Crystal record: Fe6GaTl (P4/mmm)

This crystal was built from Fe6GaAl (P4/mmm; itself a constructed crystal) by replacing Al by In, then replacing In by Tl.

We optimised the atoms and lattice with plane-wave r2SCAN in our DFT code, keeping the symmetry. For comparison we relaxed it with the hybrid HSE06 (our DFT code), PBEsol (our DFT code) and the machine-learned potential PET-OMat-S.

Computing times, on virtual CPUs of a shared AMD EPYC server
Method | k-points | One run
r2SCAN (our DFT code) | 11×11×6 | 2.2 min on 1 CPU
PBEsol (our DFT code) | 11×11×6 | 92 s on 1 CPU
r2SCAN+SOC (VASP) | 11×11×6 | not given
LAK (VASP) | 11×11×6 | not given
HSE06 (our DFT code) | 9×9×5 | 49 s on 16 CPUs
PET-OMat-S | n/a | under 1 s on 1 CPU
PBEsol+DMFT (w2dynamics) | 12×12×6 | not given
One run is the wall time to compute the 8-atom cell from scratch, at fixed geometry with those k-points, plus any analysis of its bands, orbitals and charges, which differs between methods. DMFT's k-points and times are for primitive cells, which can have fewer atoms, and one run covers its bands and all the iterations of its loop.

r2SCAN tends to overstate a metal's moments. HSE06 tends to make a metal's bands too wide and its moments too large, so a GGA is often nearer to measurement. The density of states is a broadened average over interpolated bands, and can be 20% or more from the value at the Fermi level itself. Bulk Fe6GaTl was computed with parallel spins. At its relaxed geometry under PBEsol, the lower of two antiparallel starts ends about 80 meV per magnetic atom higher, and no other order was tried.

data_Fe6GaTl
_symmetry_space_group_name_H-M 'P4/mmm'
_symmetry_Int_Tables_number 123
_cell_length_a 3.807
_cell_length_b 3.807
_cell_length_c 7.315
_cell_angle_alpha 90
_cell_angle_beta 90
_cell_angle_gamma 90
loop_
_atom_site_label
_atom_site_fract_x
_atom_site_fract_y
_atom_site_fract_z
Tl1 0.5 0.5 0.5
Fe1 0 0 0
Fe2 0 0 0.5
Fe3 0 0.5 0.2331
Ga1 0.5 0.5 0

Property | r2SCAN | HSE06 | PBEsol | PET-OMat-S
Formation energy (eV/atom) | 0.138 | 0.083 | 0.132 | 0.144
Spin moment per atom (μB) | 1.92 | 2.22 | 1.75 | n/a
Volume per atom (Å³) | 13.25 | 14.10 | 12.63 | 13.22
Bulk modulus (GPa) | 137 | 112 | 180 | 121
Density of states at E_F (states/eV per atom) | 0.55 | 0.33 | 0.45 | n/a
Shear modulus (GPa) | 49 | 43 | 71 | 56

It has no band gap in r2SCAN, and the states at the Fermi level are mainly Fe d. It has none in HSE06 either. Dynamical mean-field theory (PBEsol+DMFT in w2dynamics; U = 6.6 eV and J = 0.82 eV on Fe d) describes the paramagnet at 600 K. Such results depend on U and J. The paramagnet is a bad metal, in which d electrons of Fe scatter too strongly to form quasiparticles, so it has no mass enhancement. It has unscreened d moments of up to 2.2 μB.

At 0 K, PBEsol finds no imaginary vibration at the zone centre. In r2SCAN it is unstable against its elements.